Relaxed structures from a DFT study of Pt on Si's site in SiO2 (P3221)

They can include metastable forms and reference structures, such as a clean host or a free molecule. Learned potentials proposed many of the starting structures, and made any amorphous part.

A periodic cell (O96PtSi47, charge +1, net moment 1 μB), relaxed in HSE06:
144
Lattice="-12.2981 4.2602 0 -2.4596 -12.7805 0 7.3788 4.2602 10.8321" pbc="T T T"
Pt -13.559 -6.432 0.008
Si -3.593 -6.291 0.012
Si -11.007 -2.024 0.008
Si -1.163 -2.008 0.002
Si -8.555 2.284 0.018
O -4.541 -10.356 0.637
O -12.003 2.5 0.644
O -7.095 2.552 0.635
O -7.178 -6.014 0.747
O -2.179 -5.978 0.708
O -9.556 -1.765 0.652
O -4.635 -1.756 0.671
O -9.727 -6.709 1.039
O -12.173 -5.615 0.991
O -4.67 -6.757 1.112
O -7.091 -2.519 1.137
O -4.605 1.821 1.133
O -12.013 -2.515 1.167
O -2.173 -2.47 1.168
O -9.546 1.783 1.184
O -2.125 -11.173 1.544
Si -6.094 -6.525 1.822
Si -1.158 -6.528 1.828
Si -8.531 -2.251 1.797
Si -3.634 -2.278 1.821
Si -11.013 1.993 1.815
Si -6.072 2.034 1.777
Si -3.722 -10.807 1.941
Si -11.041 -6.443 1.908
O -1.71 -7.929 2.414
O -11.645 -7.84 2.401
O -4.118 -3.683 2.441
O 0.771 -3.652 2.448
O -6.579 0.644 2.408
O -6.573 -7.925 2.454
O -9.049 -3.627 2.458
O -1.791 0.6 2.529
O -8.434 -1.125 2.949
O -6.017 3.138 2.948
O -3.617 -9.629 3.012
O -1.055 -5.452 3.023
O -5.979 -5.432 2.998
O -3.604 -1.193 3.02
O 1.324 -1.137 2.966
O -10.829 -5.426 3.119
Si -7.539 -8.513 3.603
Si -2.615 -8.505 3.617
Si -5.051 -4.277 3.619
Si -0.142 -4.272 3.627
Si -7.491 0.014 3.584
Si -10.049 4.27 3.605
Si -9.912 -4.217 3.678
Si -2.706 -0.05 3.696
O -8.48 -7.349 4.203
O -3.509 -7.333 4.239
O -5.982 -3.118 4.23
O -1.096 -3.13 4.242
O -10.86 -3.086 4.304
O -8.418 1.148 4.251
O -3.623 1.109 4.322
O 1.331 1.124 4.306
O -6.541 -0.613 4.729
O -9.049 3.654 4.7
O -1.678 -9.143 4.755
O -4.145 -4.873 4.817
O 0.803 -4.851 4.798
O -8.95 -4.824 4.816
O -1.732 -0.65 4.822
O -4.167 3.643 4.775
Si -8.517 -6.262 5.398
Si -3.6 -6.256 5.432
Si -6.055 -1.999 5.384
Si -1.157 -2.03 5.418
Si -8.519 2.295 5.377
Si -3.642 2.276 5.439
Si 1.29 2.272 5.44
Si 1.318 -6.225 5.457
O -7.048 -6.11 6.028
O 0.307 -1.771 6.025
O -2.171 2.523 6.039
O -7.068 2.614 6.006
O -2.166 -5.994 6.107
O -4.609 -1.785 6.068
O -9.545 -1.701 6.139
O 2.75 2.517 6.064
O -7.081 -2.492 6.528
O -7.081 6.034 6.543
O -4.597 -6.85 6.558
O 0.295 -6.752 6.585
O -2.136 -2.547 6.591
O 2.782 -2.452 6.551
O -4.63 1.821 6.626
O 0.284 1.811 6.609
Si -6.064 -6.647 7.174
Si -1.148 -6.506 7.249
Si -8.511 -2.283 7.224
Si -3.591 -2.282 7.212
Si 1.316 -2.242 7.19
Si -1.184 2.041 7.223
Si 3.768 2.004 7.205
Si -6.113 2.074 7.182
O -6.715 0.669 7.698
O -9.033 -3.671 7.844
O -4.099 -3.686 7.846
O 3.255 0.617 7.833
O -1.717 0.654 7.839
O -4.16 4.787 7.845
O -1.678 -7.883 7.888
O 0.811 -3.62 7.854
O -5.977 -5.524 8.338
O 1.362 -1.12 8.345
O -1.039 -5.396 8.416
O -3.52 -1.181 8.388
O -6.074 3.104 8.42
O 3.853 3.103 8.384
O -1.128 3.162 8.383
O 3.92 -5.493 8.458
Si -5.054 -4.373 8.92
Si -7.457 -0.015 8.934
Si 2.331 -8.536 9.013
Si -0.093 -4.249 9.032
Si -2.609 0.002 9.008
Si 2.332 -0.014 8.994
Si -5.097 4.228 9.039
Si -0.165 4.276 9.036
O -6.179 -3.183 9.32
O 1.411 -7.384 9.662
O -1.041 -3.14 9.71
O -3.554 1.114 9.683
O 1.428 1.122 9.683
O -6.001 5.398 9.674
O -1.085 5.44 9.68
O 3.973 -3.257 9.801
O -6.159 -0.58 9.828
O 3.287 -0.706 10.092
O -1.637 -0.609 10.138
O -4.237 -4.852 10.217
O 0.895 -4.864 10.157
O -4.161 3.611 10.193
O 0.764 3.622 10.18
O 5.736 3.645 10.178
Si 1.349 -6.259 10.811
Si -1.195 -1.989 10.826
Si 1.304 2.249 10.828

A periodic cell (O96PtSi47, charge -4), relaxed in HSE06:
144
Lattice="-12.2981 4.2602 0 -2.4596 -12.7805 0 7.3788 4.2602 10.8321" pbc="T T T"
Si -6.117 -2.094 0.026
Si -5.964 -10.447 0.112
Si -8.53 -6.232 0.078
Si -8.54 2.226 0.091
O -2.083 -5.995 0.489
O -12.056 -5.944 0.59
O -9.564 -1.856 0.599
O -11.973 2.451 0.612
O -4.703 -1.795 0.727
O -7.06 2.467 0.677
O -7.118 -5.947 0.791
O -4.605 -10.068 0.884
O -2.199 -2.36 1.031
O -2.183 -11.007 1.105
O -4.639 -6.778 1.094
O -7.139 -2.675 1.119
O -12.047 -2.533 1.103
O -9.619 -6.728 1.155
O -4.58 1.825 1.212
O -9.523 1.923 1.322
Si -6.015 -6.494 1.839
Si -11.074 -6.431 1.794
Si -8.587 -2.363 1.785
Si -3.586 -2.204 1.814
Si -6.039 2.018 1.839
O -2.177 -7.889 1.943
Si -1.178 -6.547 1.9
Si -11.039 2.044 1.869
Si -3.502 -10.612 1.96
O -11.628 -7.83 2.394
O -6.592 -7.85 2.504
O -9.087 -3.709 2.471
O -4.025 -3.571 2.533
O -6.532 0.64 2.488
O -1.62 0.739 2.499
O -1.276 -5.031 2.572
O 0.829 -3.572 2.556
O -8.396 -1.14 2.815
O -3.495 -1.034 2.921
O 1.225 -1.009 2.945
O -10.984 -5.38 2.981
O -5.825 -5.409 3.011
O -5.992 3.154 2.985
O -3.186 -9.674 3.192
O -0.69 -7.255 3.474
Si -7.53 -8.482 3.647
Si -2.16 -8.287 3.567
Si -0.341 -4.172 3.571
Si -7.523 -0.046 3.57
Si -2.582 0.102 3.607
Si -10.053 4.315 3.583
Si -4.918 -4.264 3.684
Si -10.14 -4.14 3.708
O -1.236 -2.826 3.979
O -8.457 1.091 4.217
O -3.568 1.232 4.206
O -8.501 -7.403 4.318
O -3.312 -7.313 4.26
O -5.919 -3.169 4.31
O 1.38 1.156 4.347
Pt 1.029 -6.728 4.54
O -9.071 3.593 4.643
O -9.068 -4.903 4.73
O -6.582 -0.671 4.714
O -4.135 3.686 4.811
O -1.535 -9.084 4.888
O -3.994 -4.862 4.853
O 0.204 -4.764 4.906
O -1.753 -0.484 4.861
Si -1.229 -1.954 5.317
Si -8.589 2.229 5.341
Si -8.548 -6.219 5.427
Si -6.137 -2.038 5.44
Si -3.638 2.285 5.42
Si -3.444 -6.278 5.463
Si 1.326 2.305 5.485
O -9.587 -1.886 5.586
O -7.06 -6.022 6.033
O 0.214 -1.773 6.012
O -7.152 2.519 6.016
O -4.714 -1.742 6.15
O -2.217 2.48 6.133
O 2.781 2.419 6.156
O -2.09 -6.037 6.254
O -4.599 -6.81 6.497
O -7.201 -2.492 6.531
O -2.23 -2.521 6.457
O 2.682 -2.501 6.484
O -4.694 1.74 6.508
O 0.283 1.805 6.629
O -7.031 6.08 6.653
Si -8.802 -2.226 6.895
O 0.425 -6.919 7.167
Si -6.035 -6.564 7.154
Si -3.63 -2.293 7.201
Si 1.232 -2.277 7.155
Si -6.143 1.998 7.163
Si -1.176 1.99 7.261
Si 3.809 2.022 7.308
Si -1.046 -6.559 7.416
O 3.146 -7.834 7.745
O -6.68 0.623 7.774
O -4.131 4.846 7.804
O -4.125 -3.676 7.853
O 0.733 -3.593 7.906
O -1.663 0.575 7.866
O 3.349 0.607 7.929
O -1.891 -7.842 8.03
O 3.611 -5.303 8.057
O 1.369 -1.091 8.254
O -6.018 3.119 8.308
O -5.938 -5.482 8.351
O -3.477 -1.219 8.396
O -1.17 3.052 8.471
O 3.843 3.121 8.487
O -1.197 -5.352 8.559
Si -7.678 -0.078 8.846
Si 2.351 -8.453 8.976
Si -5.019 -4.344 9.013
Si -2.592 -0.038 9.033
Si 2.339 -0.047 9.001
Si -5.053 4.221 8.979
Si -0.143 -4.277 9.075
Si -0.259 4.205 9.145
O 3.791 -3.21 9.634
O -3.572 1.078 9.633
O -5.968 5.359 9.644
O -5.952 -3.262 9.724
O 1.417 1.102 9.658
O -1 -3.098 9.784
O 1.589 -7.389 9.903
O -6.712 -0.826 9.901
O -1.232 5.233 9.922
O 5.897 3.642 9.986
O -4.052 -4.964 10.137
O 3.208 -0.733 10.146
O -4.097 3.577 10.095
O 0.864 -4.872 10.199
O -1.649 -0.608 10.207
O 0.715 3.548 10.256
Si 6.267 2.28 10.741
Si 3.841 -2.081 10.81
Si -6.114 -2.036 10.761
Si -3.662 2.196 10.814

A periodic cell (O96PtSi47, charge -2), relaxed in HSE06:
144
Lattice="-12.2981 4.2602 0 -2.4596 -12.7805 0 7.3788 4.2602 10.8321" pbc="T T T"
Si -5.982 -10.56 0.046
Si -8.63 -6.243 0.029
Si -6.051 -2.014 0.016
Si -8.601 2.368 0.009
O -12.01 2.398 0.636
O -7.126 2.624 0.636
O -4.528 -10.491 0.709
O -2.197 -5.832 0.748
O -9.548 -1.736 0.65
O -4.635 -1.729 0.722
O -7.223 -6.05 0.794
O -4.675 -6.765 1.037
O -9.852 -6.577 1.001
O -7.09 -2.511 1.143
O -12.024 -2.423 1.13
O -4.647 1.82 1.144
O -2.179 -2.497 1.175
O -9.533 1.774 1.192
O -12.318 -5.334 1.303
O -2.059 -11.619 1.446
Si -6.074 -6.551 1.794
Si -1.161 -6.463 1.811
Si -8.536 -2.233 1.798
Si -11 1.998 1.817
Si -6.105 2.087 1.767
Si -3.467 -11.026 1.854
Si -11.194 -6.265 1.898
Si -3.621 -2.282 1.85
O -11.63 -7.752 2.408
O -1.782 -7.815 2.377
O -4.108 -3.7 2.441
O -6.623 0.701 2.41
O -6.521 -7.947 2.46
O -9.036 -3.604 2.464
O -11.475 0.61 2.494
O -1.783 0.535 2.601
O -3.43 -9.782 2.93
O -8.447 -1.093 2.935
O -6.031 3.19 2.942
O -5.947 -5.454 2.969
O -1.014 -5.436 3.045
O 1.333 -1.146 2.969
O -3.613 -1.229 3.068
O -10.679 -5.499 3.249
Si -2.573 -8.578 3.535
Si -10.07 4.331 3.528
Si -7.52 -8.492 3.602
Si -5.016 -4.323 3.623
Si -7.499 0.033 3.589
Si -0.113 -4.259 3.652
Si -9.858 -4.222 3.709
Si -2.713 -0.065 3.733
O -8.404 -7.296 4.215
O -1.104 -3.133 4.234
O -3.529 -7.491 4.264
O -5.924 -3.167 4.268
O -10.797 -3.064 4.323
O -8.407 1.148 4.302
O 1.296 1.098 4.348
O -3.66 1.082 4.353
O -9.064 3.686 4.627
O -1.548 -9.103 4.672
O -6.53 -0.654 4.674
O -4.099 -4.981 4.774
O 0.807 -4.84 4.845
O -8.835 -4.744 4.848
O -4.171 3.63 4.769
O -1.841 -0.705 4.932
Si -3.587 -6.37 5.416
Si -8.45 -6.205 5.406
Si -6.061 -2.017 5.396
Si -3.682 2.26 5.449
Si 1.326 2.308 5.398
Si -8.546 2.364 5.356
Si 1.359 -6.216 5.483
Si -1.279 -2.111 5.47
O -6.983 -6.077 6.04
O 2.785 2.514 6.042
O -7.104 2.744 5.983
O -2.154 -6.071 6.094
O 0.164 -1.844 6.119
O -4.647 -1.741 6.106
O -2.215 2.517 6.062
O -9.531 -1.665 6.183
O -2.289 -2.751 6.549
O -7.12 -2.522 6.488
O 2.712 -2.364 6.503
O -7.039 6.093 6.537
O -4.583 -6.916 6.559
O 0.317 -6.765 6.586
O -4.703 1.834 6.615
O 0.298 1.959 6.59
Si -6.033 -6.65 7.207
Si 1.277 -2.219 7.21
Si 3.799 2.028 7.189
Si -6.198 2.097 7.157
Si -1.17 2.112 7.218
Si -1.118 -6.501 7.254
Si -8.492 -2.262 7.286
Si -3.683 -2.317 7.272
O -6.934 0.753 7.569
O 3.192 -7.911 7.831
O 3.295 0.633 7.817
O -4.206 4.76 7.779
O -1.626 -7.862 7.94
O -1.599 0.718 7.871
O -4.339 -3.586 7.98
O 0.879 -3.58 7.968
O -3.328 -1.157 8.312
O 1.32 -1.029 8.294
O -5.936 -5.624 8.405
O -0.992 -5.36 8.386
O -6.098 3.094 8.425
O 3.831 3.115 8.375
O -1.14 3.247 8.366
O 3.945 -5.452 8.463
Si -7.218 -0.114 8.927
Si 2.316 -8.527 9.028
Si -2.517 0.024 9.001
Si 2.378 -0.027 8.967
Si -5.108 4.222 9.005
Si -5.365 -4.254 9.075
Si -0.059 -4.252 9.1
Si -0.155 4.316 9.06
O -6.652 -3.4 9.426
O -5.806 -0.672 9.367
O 1.372 -7.407 9.697
O -3.463 1.137 9.67
O 1.527 1.101 9.737
O -6.021 5.374 9.662
O -1.05 5.477 9.71
O -1.039 -3.171 9.778
O 4.247 -3.378 9.929
O 3.329 -0.845 9.962
O -1.526 -0.583 10.114
O -4.123 3.625 10.13
O 0.918 -4.899 10.212
O -4.338 -4.824 10.237
O 0.762 3.593 10.175
O 5.665 3.588 10.188
Si 3.867 -2.107 10.812
Pt -6.091 -2.045 10.806
Si 6.209 2.229 10.831
Si -3.612 2.257 10.81

A periodic cell (O96PtSi47, charge -1, net moment 1 μB), relaxed in HSE06:
144
Lattice="-12.2981 4.2602 0 -2.4596 -12.7805 0 7.3788 4.2602 10.8321" pbc="T T T"
Si -6.086 -2.016 0.003
Si -1.098 -1.936 0.023
Si -6.036 -10.515 0.055
Si -8.56 -6.366 0.091
Pt -13.447 -6.304 0.136
O -2.194 -6.102 0.505
O -9.595 -1.816 0.626
O -7.034 2.578 0.609
O -7.079 -6.064 0.656
O -4.634 -1.792 0.658
O -11.977 2.617 0.713
O -4.623 -10.251 0.752
O -12.045 -7.35 0.999
O -4.62 -6.793 1.117
O -12.067 -2.594 1.068
O -7.118 -2.484 1.149
O -2.137 -2.427 1.149
O -4.625 1.703 1.147
O -9.492 1.878 1.062
O -9.432 -6.913 1.318
Si -1.213 -6.524 1.712
O -2.081 -10.553 1.78
Si -6.049 -6.54 1.806
Si -8.58 -2.274 1.791
Si -3.589 -2.236 1.802
Si -6.072 2.015 1.777
Si -10.894 2.115 1.798
Si -3.664 -10.576 2.005
Si -10.911 -6.89 1.989
O -9.091 -3.646 2.447
O -11.375 0.7 2.413
O -6.68 0.654 2.385
O -6.541 -7.902 2.506
O -1.783 -7.787 2.516
O -4.068 -3.626 2.45
O -1.688 0.757 2.543
O -11.023 -5.425 2.709
O -1.058 -5.279 2.728
O -5.939 -5.394 2.94
O -8.507 -1.131 2.927
O -3.505 -1.113 2.954
O 1.566 -1.063 2.972
O -5.928 3.087 2.969
O -3.842 -9.447 3.158
O -8.515 4.776 3.166
Si -10.111 -4.352 3.483
Si -0.087 -4.236 3.469
Si -7.465 -8.564 3.648
Si -5.038 -4.229 3.586
Si -7.569 0.012 3.565
Si -2.581 0.015 3.644
Si -2.694 -8.435 3.679
Si -9.856 4.219 3.857
O -11.093 -3.254 4.145
O -0.995 -3.093 4.141
O -6.005 -3.081 4.167
O -8.388 -7.448 4.328
O -8.504 1.13 4.252
O 1.458 1.137 4.337
O -3.523 -7.256 4.379
O -3.572 1.048 4.375
O 0.76 -4.976 4.623
O -9.204 -5.001 4.654
O -6.591 -0.595 4.694
O -1.574 -0.618 4.734
O -1.731 -9.149 4.763
O -4.13 -4.777 4.797
O -4.096 3.571 4.812
O -9.285 3.479 5.165
Si 1.233 -6.366 5.279
Si -6.069 -1.974 5.342
Si -1.067 -2.018 5.337
Si -8.581 -6.277 5.404
Si 1.303 2.292 5.439
Si -3.63 -6.13 5.508
Si -8.593 2.091 5.547
Si -3.623 2.198 5.499
O -9.568 -1.952 5.832
O 0.369 -1.842 6.036
O -4.61 -1.743 5.982
O -7.162 -5.917 6.081
O -7.121 2.344 6.129
O 2.736 2.602 6.115
O -2.186 -5.906 6.176
O -2.173 2.405 6.16
O -2.116 -2.525 6.434
O 0.263 -6.76 6.507
O -7.094 -2.468 6.477
O -4.681 -6.627 6.618
O 0.317 1.765 6.604
O -7.119 6.02 6.576
O 2.744 -2.801 6.673
O -4.637 1.744 6.663
Si -3.565 -2.299 7.085
Si -8.572 -2.232 7.071
Si -1.151 -6.532 7.239
Si -6.143 -6.39 7.245
Si 3.75 2.063 7.247
Si 1.311 -2.342 7.25
Si -1.123 1.946 7.288
Si -6.093 1.963 7.311
O -4.009 -3.756 7.599
O -1.679 -7.947 7.805
O -9.012 -3.576 7.845
O 0.68 -3.652 7.924
O 3.222 0.701 7.915
O -4.158 4.99 7.886
O 3.658 -5.224 8.042
O -6.552 0.618 8.048
O -1.548 0.553 7.975
O -3.436 -1.215 8.27
O 1.419 -1.148 8.33
O -6.041 3.203 8.345
O -6.059 -5.243 8.373
O -1.066 3.084 8.428
O 3.887 3.185 8.396
O -1.02 -5.528 8.49
Si -4.942 -4.166 8.862
Si 2.382 -8.459 9.02
Si 4.547 -4.246 8.977
Si -2.575 -0.103 9.035
Si 2.285 0.015 9.027
Si -0.109 4.234 9.014
Si -5.063 4.286 9.02
Si -0.168 -4.315 9.111
O -5.607 -2.771 9.274
O 3.632 -2.983 9.463
O -3.54 1.043 9.631
O 1.462 -7.327 9.689
O -1.143 -3.211 9.749
O 1.309 1.121 9.676
O -5.936 5.42 9.748
O -1.016 5.374 9.671
O -4.004 -4.9 9.941
O -4.125 3.56 10.11
O 3.188 -0.567 10.228
O 0.85 3.637 10.164
O 5.785 3.685 10.158
O 5.009 -4.955 10.289
O 0.81 -4.866 10.266
O -1.777 -0.752 10.279
Si 3.698 -2.011 10.743
Si -1.087 6.579 10.738
Si -3.649 2.174 10.775

A periodic cell (O96PtSi47, charge +1, net moment 1 μB), relaxed in HSE06:
144
Lattice="-12.2981 4.2602 0 -2.4596 -12.7805 0 7.3788 4.2602 10.8321" pbc="T T T"
Si -6.097 -1.983 0.005
Si -8.452 -6.322 0.06
O -11.674 -6.615 0.517
O -2.162 -6.097 0.504
O -6.975 -6.048 0.628
O -4.637 -1.75 0.642
O -7.094 2.545 0.635
O -4.61 -10.343 0.659
O -9.554 -1.78 0.662
O -11.989 2.569 0.668
O -12.034 -2.529 1.123
O -2.161 -2.452 1.131
O -9.541 1.766 1.14
O -4.638 1.751 1.142
O -4.56 -6.777 1.188
O -7.091 -2.509 1.162
O -9.301 -6.869 1.332
O -2.039 -10.787 1.511
Si -1.199 -6.511 1.735
Si -6.015 -6.53 1.837
Si -8.54 -2.269 1.817
Si -3.612 -2.232 1.787
Si -10.983 2.016 1.805
Si -6.09 2.017 1.789
Si -3.681 -10.699 1.902
Si -10.786 -6.734 1.908
O -1.713 -7.878 2.424
O -4.109 -3.61 2.45
O -11.518 0.626 2.407
O -6.639 0.649 2.427
O -6.529 -7.901 2.508
O -9.072 -3.644 2.464
O -1.628 0.663 2.508
O -11.317 -8.039 2.649
O -10.951 -5.435 2.831
O -1.156 -5.343 2.843
O -3.519 -1.109 2.944
O -3.646 -9.564 3.027
O -5.956 -5.391 2.975
O -8.457 -1.149 2.972
O 1.418 -1.148 2.984
O -5.973 3.124 2.951
Si -0.181 -4.263 3.538
Si -7.501 -8.537 3.631
Si -2.614 -8.467 3.629
Si -10.05 -4.299 3.56
Si -5.04 -4.23 3.609
Si -7.532 0.004 3.603
Si -2.591 0.002 3.634
Si -9.95 4.2 3.716
O -11.073 -3.221 4.173
O -5.991 -3.1 4.249
O -1.069 -3.107 4.215
O -8.461 -7.404 4.253
O -3.505 -7.312 4.284
O -8.486 1.116 4.275
O -3.539 1.126 4.283
O 1.42 1.133 4.263
O -1.674 -9.154 4.738
O 0.717 -4.959 4.678
O -9.155 -4.937 4.739
O -6.556 -0.591 4.745
O -4.104 -4.819 4.784
O -1.641 -0.619 4.774
O -4.163 3.6 4.824
O -9.116 3.573 4.936
Si 1.228 -6.34 5.316
Si -8.572 -6.283 5.402
Si -3.603 -6.197 5.441
Si -6.059 -1.974 5.4
Si -1.105 -2.005 5.389
Si 1.304 2.259 5.417
Si -8.554 2.173 5.489
Si -3.636 2.219 5.465
O -9.564 -1.903 5.85
O -7.124 -5.996 6.046
O 0.35 -1.779 6.034
O -2.164 -5.975 6.117
O -4.61 -1.762 6.075
O -7.094 2.379 6.124
O -2.191 2.45 6.128
O 2.749 2.511 6.075
O -2.11 -2.495 6.548
O 0.288 -6.775 6.551
O -4.643 -6.707 6.563
O 2.759 -2.612 6.649
O -7.094 -2.435 6.551
O -4.632 1.685 6.62
O 0.287 1.762 6.564
O -7.097 5.981 6.566
Si -8.597 -2.237 7.086
Si -6.105 -6.494 7.189
Si -1.148 -6.534 7.238
Si -3.559 -2.265 7.185
Si 1.3 -2.272 7.245
Si 3.759 1.999 7.225
Si -6.068 1.959 7.287
Si -1.147 1.977 7.262
O -4.023 -3.7 7.784
O -1.675 -7.925 7.852
O -9.039 -3.574 7.856
O 0.728 -3.629 7.882
O -1.605 0.589 7.948
O 3.234 0.637 7.896
O -4.13 4.913 7.862
O -6.57 0.61 8.049
O 3.611 -5.238 8.101
O -6.025 -5.345 8.337
O -1.05 -5.46 8.437
O -3.488 -1.191 8.389
O 1.369 -1.125 8.378
O -5.995 3.141 8.373
O -1.08 3.112 8.406
O 3.877 3.132 8.364
Si -4.983 -4.287 8.92
Si 4.478 -4.174 8.914
Si 2.343 -8.504 9.002
Si 2.272 0.035 9.039
Si -5.043 4.263 9.022
Si -0.149 4.265 9.029
Si -0.139 -4.292 9.058
Si -2.557 -0.061 9.072
O -5.874 -2.895 9.285
O 3.619 -2.969 9.524
O 1.327 1.186 9.647
O -1.077 5.437 9.638
O 1.39 -7.395 9.67
O -1.087 -3.183 9.738
O -3.532 1.053 9.711
O -5.951 5.401 9.701
O -4.097 3.595 10.142
O 5.771 3.667 10.141
O -4.197 -4.873 10.179
O 0.844 -4.887 10.194
O 0.762 3.672 10.22
O 4.938 -4.983 10.285
O -1.693 -0.711 10.274
O 3.172 -0.543 10.255
Si 1.303 -6.289 10.83
Si 3.705 -1.959 10.795
Pt -6.011 -1.895 10.811
Si -3.61 2.224 10.824
Si 6.25 2.288 10.825
Si -1.161 6.527 10.819

A periodic cell (O96PtSi47, net moment 2 μB), relaxed in HSE06:
144
Lattice="-12.2981 4.2602 0 -2.4596 -12.7805 0 7.3788 4.2602 10.8321" pbc="T T T"
Si -6.018 -10.542 0.006
Si -3.562 -6.294 0.005
Si -8.579 -6.237 -0.001
Si -6.07 -2.009 0.003
Si -8.58 2.299 0.006
O -9.545 -1.744 0.648
O -12.012 2.439 0.63
O -7.115 2.565 0.626
O -4.546 -10.419 0.671
O -7.17 -6.004 0.736
O -2.175 -5.928 0.734
O -4.635 -1.755 0.685
O -9.74 -6.638 1.047
O -4.662 -6.76 1.088
O -12.171 -5.476 1.068
O -7.09 -2.515 1.144
O -4.63 1.812 1.136
O -12.002 -2.471 1.164
O -2.181 -2.497 1.172
O -9.547 1.763 1.182
O -2.128 -11.432 1.421
Si -6.085 -6.53 1.8
Si -1.145 -6.502 1.832
Si -3.635 -2.29 1.832
Si -8.533 -2.241 1.799
Si -11.013 1.991 1.81
Si -6.094 2.046 1.767
Si -3.611 -10.93 1.892
Si -11.071 -6.35 1.908
O -6.575 -7.93 2.424
O -1.7 -7.9 2.403
O -11.642 -7.779 2.384
O -4.123 -3.698 2.444
O -6.602 0.659 2.407
O -9.047 -3.617 2.458
O 0.785 -3.641 2.486
O -1.783 0.546 2.564
O 1.33 -1.121 2.938
O -6.034 3.155 2.937
O -3.495 -9.72 2.954
O -5.976 -5.448 2.987
O -1.035 -5.448 3.045
O -3.616 -1.217 3.038
O -8.446 -1.115 2.95
O -10.781 -5.435 3.194
Si -7.54 -8.504 3.581
Si -2.588 -8.545 3.579
Si -5.045 -4.304 3.625
Si -7.498 0.02 3.587
Si -10.052 4.307 3.555
Si -0.134 -4.264 3.655
Si -9.88 -4.207 3.703
Si -2.719 -0.068 3.713
O -3.52 -7.405 4.224
O -8.46 -7.33 4.192
O -10.811 -3.06 4.329
O -5.968 -3.148 4.253
O -1.11 -3.138 4.265
O -3.641 1.1 4.322
O 1.315 1.127 4.295
O -8.413 1.152 4.271
O -1.63 -9.123 4.738
O -6.541 -0.634 4.707
O -4.159 3.646 4.742
O -9.056 3.675 4.651
O -4.134 -4.93 4.801
O -8.889 -4.791 4.831
O 0.807 -4.837 4.833
O -1.799 -0.681 4.882
Si -3.597 -6.32 5.414
Si -8.488 -6.248 5.392
Si -6.06 -2.008 5.389
Si -8.533 2.335 5.359
Si -3.652 2.28 5.421
Si 1.302 2.279 5.42
Si 1.34 -6.208 5.486
Si -1.217 -2.064 5.462
O -7.016 -6.122 6.016
O -2.182 2.526 6.028
O 2.763 2.501 6.05
O -7.087 2.691 5.985
O -2.163 -6.042 6.091
O -4.622 -1.767 6.076
O 0.24 -1.787 6.079
O -9.539 -1.666 6.186
O -4.589 -6.903 6.548
O -7.09 -2.496 6.527
O 2.751 -2.403 6.523
O -7.063 6.052 6.532
O 0.306 -6.756 6.593
O -2.202 -2.63 6.609
O -4.656 1.849 6.602
O 0.287 1.842 6.591
Si -6.144 2.098 7.149
Si -6.051 -6.675 7.173
Si -1.14 -6.508 7.249
Si -3.645 -2.293 7.247
Si 1.302 -2.23 7.204
Si 3.784 2.008 7.193
Si -1.181 2.058 7.206
Si -8.497 -2.263 7.265
O -6.793 0.701 7.598
O 3.275 0.622 7.831
O -1.695 0.67 7.826
O -4.184 4.753 7.809
O -1.658 -7.88 7.909
O -9.047 -3.652 7.859
O -4.247 -3.626 7.919
O 0.84 -3.608 7.898
O 1.361 -1.095 8.345
O -5.977 -5.59 8.351
O -1.032 -5.378 8.396
O -3.493 -1.155 8.374
O -6.087 3.085 8.423
O 3.848 3.113 8.365
O -1.124 3.177 8.368
O 3.961 -5.473 8.484
Si -7.365 -0.005 8.92
Si 2.323 -8.535 9.021
Si -5.209 -4.347 8.991
Si -2.586 0.017 8.998
Si 2.35 -0.007 8.993
Si -5.107 4.218 9.023
Si -0.164 4.282 9.041
Si -0.082 -4.254 9.055
O -6.417 -3.345 9.453
O 1.389 -7.4 9.676
O -1.039 -3.155 9.74
O -6.024 -0.525 9.701
O -3.514 1.138 9.676
O 1.45 1.128 9.69
O -6.021 5.381 9.657
O -1.086 5.439 9.681
O 4.059 -3.253 9.812
O 3.303 -0.714 10.08
O -1.598 -0.599 10.109
O -4.279 -4.858 10.217
O 0.899 -4.886 10.174
O -4.153 3.624 10.174
O 0.758 3.617 10.185
O 5.698 3.611 10.186
Pt -6.123 -2.067 10.824
Si 6.203 2.229 10.829
Si -3.616 2.255 10.83
